Relaxed surfaces of BiCu6Se6 (Pnma)

Miller indices refer to the conventional cell with roughly a = 9.7 Å, b = 4.0 Å, c = 27.3 Å. A slab's termination, or an adsorbate's site, needn't be the most stable one. Unless it was free, the lattice is the bulk crystal's, which may come from another functional.

A (001) slab (4 Bi, 24 Cu and 24 Se atoms), relaxed in r2SCAN:
52
Lattice="3.9842 0 0 0 9.6254 0 0 0 40.9435" pbc="T T F"
Se 2.988 0.079 7.292
Cu 0.996 1.15 7.735
Cu 2.988 2.325 8.405
Se 0.996 6.812 8.895
Se 0.996 3.224 9.229
Bi 2.988 8.472 9.806
Cu 0.996 5.246 10.657
Se 0.996 1.397 11.057
Se 2.988 4.663 11.973
Cu 2.988 2.205 12.251
Se 0.996 8.091 12.751
Cu 0.996 5.6 13.133
Cu 0.996 0.837 13.543
Cu 2.988 8.865 13.891
Cu 2.988 4.159 14.344
Se 2.988 1.675 14.64
Cu 0.996 7.553 15.16
Se 0.996 5.112 15.487
Se 2.988 8.359 16.408
Cu 2.988 4.602 16.837
Bi 0.996 1.053 17.503
Se 2.988 6.614 18.226
Se 2.988 2.816 18.392
Cu 0.996 6.564 19.467
Se 0.996 9.518 19.979
Cu 2.988 8.143 20.182
Cu 2.988 3.33 20.761
Se 0.996 4.705 20.965
Cu 0.996 1.751 21.476
Se 2.988 7.629 22.552
Se 2.988 1.801 22.718
Bi 0.996 5.865 23.441
Cu 2.988 9.415 24.107
Se 2.988 3.547 24.535
Se 0.996 0.299 25.456
Cu 0.996 2.74 25.783
Se 2.988 6.488 26.303
Cu 2.988 8.972 26.6
Cu 2.988 4.053 27.053
Cu 0.996 5.65 27.401
Cu 0.996 0.787 27.811
Se 0.996 3.278 28.193
Cu 2.988 7.018 28.692
Se 2.988 9.476 28.97
Se 0.996 6.209 29.887
Cu 0.996 0.433 30.286
Bi 2.988 3.66 31.138
Se 0.996 8.036 31.714
Se 0.996 1.999 32.048
Cu 2.988 7.138 32.538
Cu 0.996 5.963 33.209
Se 2.988 4.891 33.651

A (001) slab with H added as an adsorbate (8 Bi, 48 Cu, 1 H and 48 Se atoms), relaxed in r2SCAN with the first 90 atoms held:
105
Lattice="7.9685 0 0 0 9.6254 0 0 0 40.9435" pbc="T T F"
Se 2.988 0.079 6.042
Se 6.972 0.079 6.042
Cu 0.996 1.15 6.485
Cu 4.98 1.15 6.485
Cu 2.988 2.325 7.155
Cu 6.972 2.325 7.155
Se 0.996 6.812 7.645
Se 4.98 6.812 7.645
Se 0.996 3.224 7.979
Se 4.98 3.224 7.979
Bi 2.988 8.472 8.556
Bi 6.972 8.472 8.556
Cu 0.996 5.246 9.407
Cu 4.98 5.246 9.407
Se 0.996 1.397 9.807
Se 4.98 1.397 9.807
Se 2.988 4.663 10.723
Se 6.972 4.663 10.723
Cu 2.988 2.205 11.001
Cu 6.972 2.205 11.001
Se 0.996 8.091 11.501
Se 4.98 8.091 11.501
Cu 0.996 5.6 11.883
Cu 4.98 5.6 11.883
Cu 0.996 0.837 12.293
Cu 4.98 0.837 12.293
Cu 2.988 8.865 12.641
Cu 6.972 8.865 12.641
Cu 2.988 4.159 13.094
Cu 6.972 4.159 13.094
Se 2.988 1.675 13.39
Se 6.972 1.675 13.39
Cu 0.996 7.553 13.91
Cu 4.98 7.553 13.91
Se 0.996 5.112 14.237
Se 4.98 5.112 14.237
Se 2.988 8.359 15.158
Se 6.972 8.359 15.158
Cu 2.988 4.602 15.587
Cu 6.972 4.602 15.587
Bi 0.996 1.053 16.253
Bi 4.98 1.053 16.253
Se 2.988 6.614 16.976
Se 6.972 6.614 16.976
Se 2.988 2.816 17.142
Se 6.972 2.816 17.142
Cu 0.996 6.564 18.217
Cu 4.98 6.564 18.217
Se 0.996 9.518 18.729
Se 4.98 9.518 18.729
Cu 2.988 8.143 18.932
Cu 6.972 8.143 18.932
Cu 2.988 3.33 19.511
Cu 6.972 3.33 19.511
Se 0.996 4.705 19.715
Se 4.98 4.705 19.715
Cu 0.996 1.751 20.226
Cu 4.98 1.751 20.226
Se 2.988 7.629 21.302
Se 6.972 7.629 21.302
Se 2.988 1.801 21.468
Se 6.972 1.801 21.468
Bi 0.996 5.865 22.191
Bi 4.98 5.865 22.191
Cu 2.988 9.415 22.857
Cu 6.972 9.415 22.857
Se 2.988 3.547 23.285
Se 6.972 3.547 23.285
Se 0.996 0.299 24.206
Se 4.98 0.299 24.206
Cu 0.996 2.74 24.533
Cu 4.98 2.74 24.533
Se 2.988 6.488 25.053
Se 6.972 6.488 25.053
Cu 2.988 8.972 25.35
Cu 6.972 8.972 25.35
Cu 2.988 4.053 25.803
Cu 6.972 4.053 25.803
Cu 0.996 5.65 26.151
Cu 4.98 5.65 26.151
Cu 0.996 0.787 26.561
Cu 4.98 0.787 26.561
Se 0.996 3.278 26.943
Se 4.98 3.278 26.943
Cu 2.988 7.018 27.442
Cu 6.972 7.018 27.442
Se 2.988 9.476 27.72
Se 6.972 9.476 27.72
Se 0.996 6.209 28.637
Se 4.98 6.209 28.637
Cu 4.98 0.479 29.033
Cu 0.996 0.447 29.053
Bi 3.015 3.771 29.812
Bi 6.946 3.771 29.812
Se 4.98 8.13 30.428
Se 0.996 2.171 30.698
Se 4.98 2.065 30.77
Se 0.996 8.531 31.025
Cu 0.996 5.92 31.085
Cu 3.005 7.302 31.331
Cu 6.956 7.302 31.331
Cu 4.98 5.944 31.815
H 0.996 9.371 32.248
Se 2.9 5.056 32.27
Se 7.061 5.056 32.27

A (001) slab with H added as an adsorbate (8 Bi, 48 Cu, 1 H and 48 Se atoms), relaxed in r2SCAN with the first 90 atoms held:
105
Lattice="7.9685 0 0 0 9.6254 0 0 0 40.9435" pbc="T T F"
Se 2.988 0.079 6.042
Se 6.972 0.079 6.042
Cu 0.996 1.15 6.485
Cu 4.98 1.15 6.485
Cu 2.988 2.325 7.155
Cu 6.972 2.325 7.155
Se 0.996 6.812 7.645
Se 4.98 6.812 7.645
Se 0.996 3.224 7.979
Se 4.98 3.224 7.979
Bi 2.988 8.472 8.556
Bi 6.972 8.472 8.556
Cu 0.996 5.246 9.407
Cu 4.98 5.246 9.407
Se 0.996 1.397 9.807
Se 4.98 1.397 9.807
Se 2.988 4.663 10.723
Se 6.972 4.663 10.723
Cu 2.988 2.205 11.001
Cu 6.972 2.205 11.001
Se 0.996 8.091 11.501
Se 4.98 8.091 11.501
Cu 0.996 5.6 11.883
Cu 4.98 5.6 11.883
Cu 0.996 0.837 12.293
Cu 4.98 0.837 12.293
Cu 2.988 8.865 12.641
Cu 6.972 8.865 12.641
Cu 2.988 4.159 13.094
Cu 6.972 4.159 13.094
Se 2.988 1.675 13.39
Se 6.972 1.675 13.39
Cu 0.996 7.553 13.91
Cu 4.98 7.553 13.91
Se 0.996 5.112 14.237
Se 4.98 5.112 14.237
Se 2.988 8.359 15.158
Se 6.972 8.359 15.158
Cu 2.988 4.602 15.587
Cu 6.972 4.602 15.587
Bi 0.996 1.053 16.253
Bi 4.98 1.053 16.253
Se 2.988 6.614 16.976
Se 6.972 6.614 16.976
Se 2.988 2.816 17.142
Se 6.972 2.816 17.142
Cu 0.996 6.564 18.217
Cu 4.98 6.564 18.217
Se 0.996 9.518 18.729
Se 4.98 9.518 18.729
Cu 2.988 8.143 18.932
Cu 6.972 8.143 18.932
Cu 2.988 3.33 19.511
Cu 6.972 3.33 19.511
Se 0.996 4.705 19.715
Se 4.98 4.705 19.715
Cu 0.996 1.751 20.226
Cu 4.98 1.751 20.226
Se 2.988 7.629 21.302
Se 6.972 7.629 21.302
Se 2.988 1.801 21.468
Se 6.972 1.801 21.468
Bi 0.996 5.865 22.191
Bi 4.98 5.865 22.191
Cu 2.988 9.415 22.857
Cu 6.972 9.415 22.857
Se 2.988 3.547 23.285
Se 6.972 3.547 23.285
Se 0.996 0.299 24.206
Se 4.98 0.299 24.206
Cu 0.996 2.74 24.533
Cu 4.98 2.74 24.533
Se 2.988 6.488 25.053
Se 6.972 6.488 25.053
Cu 2.988 8.972 25.35
Cu 6.972 8.972 25.35
Cu 2.988 4.053 25.803
Cu 6.972 4.053 25.803
Cu 0.996 5.65 26.151
Cu 4.98 5.65 26.151
Cu 0.996 0.787 26.561
Cu 4.98 0.787 26.561
Se 0.996 3.278 26.943
Se 4.98 3.278 26.943
Cu 2.988 7.018 27.442
Cu 6.972 7.018 27.442
Se 2.988 9.476 27.72
Se 6.972 9.476 27.72
Se 0.996 6.209 28.637
Se 4.98 6.209 28.637
Cu 4.98 0.475 29.042
Cu 0.996 8.571 28.985
Bi 3.059 3.908 29.747
Bi 6.902 3.908 29.747
Se 0.996 2.101 30.47
Se 4.98 8.157 30.528
Se 4.98 2.155 30.695
Cu 3.003 7.402 31.447
Cu 6.957 7.402 31.447
Se 0.996 8.597 31.379
Cu 4.98 6.013 31.837
H 0.996 2.48 31.893
Cu 0.996 6.189 31.873
Se 2.956 4.981 32.289
Se 7.005 4.981 32.289

A (001) slab (8 Bi, 48 Cu and 48 Se atoms), relaxed in r2SCAN with the first 90 atoms held:
104
Lattice="7.9685 0 0 0 9.6254 0 0 0 40.9435" pbc="T T F"
Se 2.988 0.079 6.042
Se 6.972 0.079 6.042
Cu 0.996 1.15 6.485
Cu 4.98 1.15 6.485
Cu 2.988 2.325 7.155
Cu 6.972 2.325 7.155
Se 0.996 6.812 7.645
Se 4.98 6.812 7.645
Se 0.996 3.224 7.979
Se 4.98 3.224 7.979
Bi 2.988 8.472 8.556
Bi 6.972 8.472 8.556
Cu 0.996 5.246 9.407
Cu 4.98 5.246 9.407
Se 0.996 1.397 9.807
Se 4.98 1.397 9.807
Se 2.988 4.663 10.723
Se 6.972 4.663 10.723
Cu 2.988 2.205 11.001
Cu 6.972 2.205 11.001
Se 0.996 8.091 11.501
Se 4.98 8.091 11.501
Cu 0.996 5.6 11.883
Cu 4.98 5.6 11.883
Cu 0.996 0.837 12.293
Cu 4.98 0.837 12.293
Cu 2.988 8.865 12.641
Cu 6.972 8.865 12.641
Cu 2.988 4.159 13.094
Cu 6.972 4.159 13.094
Se 2.988 1.675 13.39
Se 6.972 1.675 13.39
Cu 0.996 7.553 13.91
Cu 4.98 7.553 13.91
Se 0.996 5.112 14.237
Se 4.98 5.112 14.237
Se 2.988 8.359 15.158
Se 6.972 8.359 15.158
Cu 2.988 4.602 15.587
Cu 6.972 4.602 15.587
Bi 0.996 1.053 16.253
Bi 4.98 1.053 16.253
Se 2.988 6.614 16.976
Se 6.972 6.614 16.976
Se 2.988 2.816 17.142
Se 6.972 2.816 17.142
Cu 0.996 6.564 18.217
Cu 4.98 6.564 18.217
Se 0.996 9.518 18.729
Se 4.98 9.518 18.729
Cu 2.988 8.143 18.932
Cu 6.972 8.143 18.932
Cu 2.988 3.33 19.511
Cu 6.972 3.33 19.511
Se 0.996 4.705 19.715
Se 4.98 4.705 19.715
Cu 0.996 1.751 20.226
Cu 4.98 1.751 20.226
Se 2.988 7.629 21.302
Se 6.972 7.629 21.302
Se 2.988 1.801 21.468
Se 6.972 1.801 21.468
Bi 0.996 5.865 22.191
Bi 4.98 5.865 22.191
Cu 2.988 9.415 22.857
Cu 6.972 9.415 22.857
Se 2.988 3.547 23.285
Se 6.972 3.547 23.285
Se 0.996 0.299 24.206
Se 4.98 0.299 24.206
Cu 0.996 2.74 24.533
Cu 4.98 2.74 24.533
Se 2.988 6.488 25.053
Se 6.972 6.488 25.053
Cu 2.988 8.972 25.35
Cu 6.972 8.972 25.35
Cu 2.988 4.053 25.803
Cu 6.972 4.053 25.803
Cu 0.996 5.65 26.151
Cu 4.98 5.65 26.151
Cu 0.996 0.787 26.561
Cu 4.98 0.787 26.561
Se 0.996 3.278 26.943
Se 4.98 3.278 26.943
Cu 2.988 7.018 27.442
Cu 6.972 7.018 27.442
Se 2.988 9.476 27.72
Se 6.972 9.476 27.72
Se 0.996 6.209 28.637
Se 4.98 6.209 28.637
Cu 4.98 0.469 29.031
Cu 0.996 0.342 29.076
Bi 3.009 3.722 29.837
Bi 6.952 3.722 29.837
Se 4.98 8.117 30.42
Se 0.996 2.094 30.73
Se 4.98 2.037 30.79
Cu 0.996 6.001 31.048
Se 0.996 8.484 30.991
Cu 3.003 7.36 31.368
Cu 6.958 7.36 31.368
Cu 4.98 5.963 31.811
Se 2.89 5.082 32.252
Se 7.07 5.082 32.252
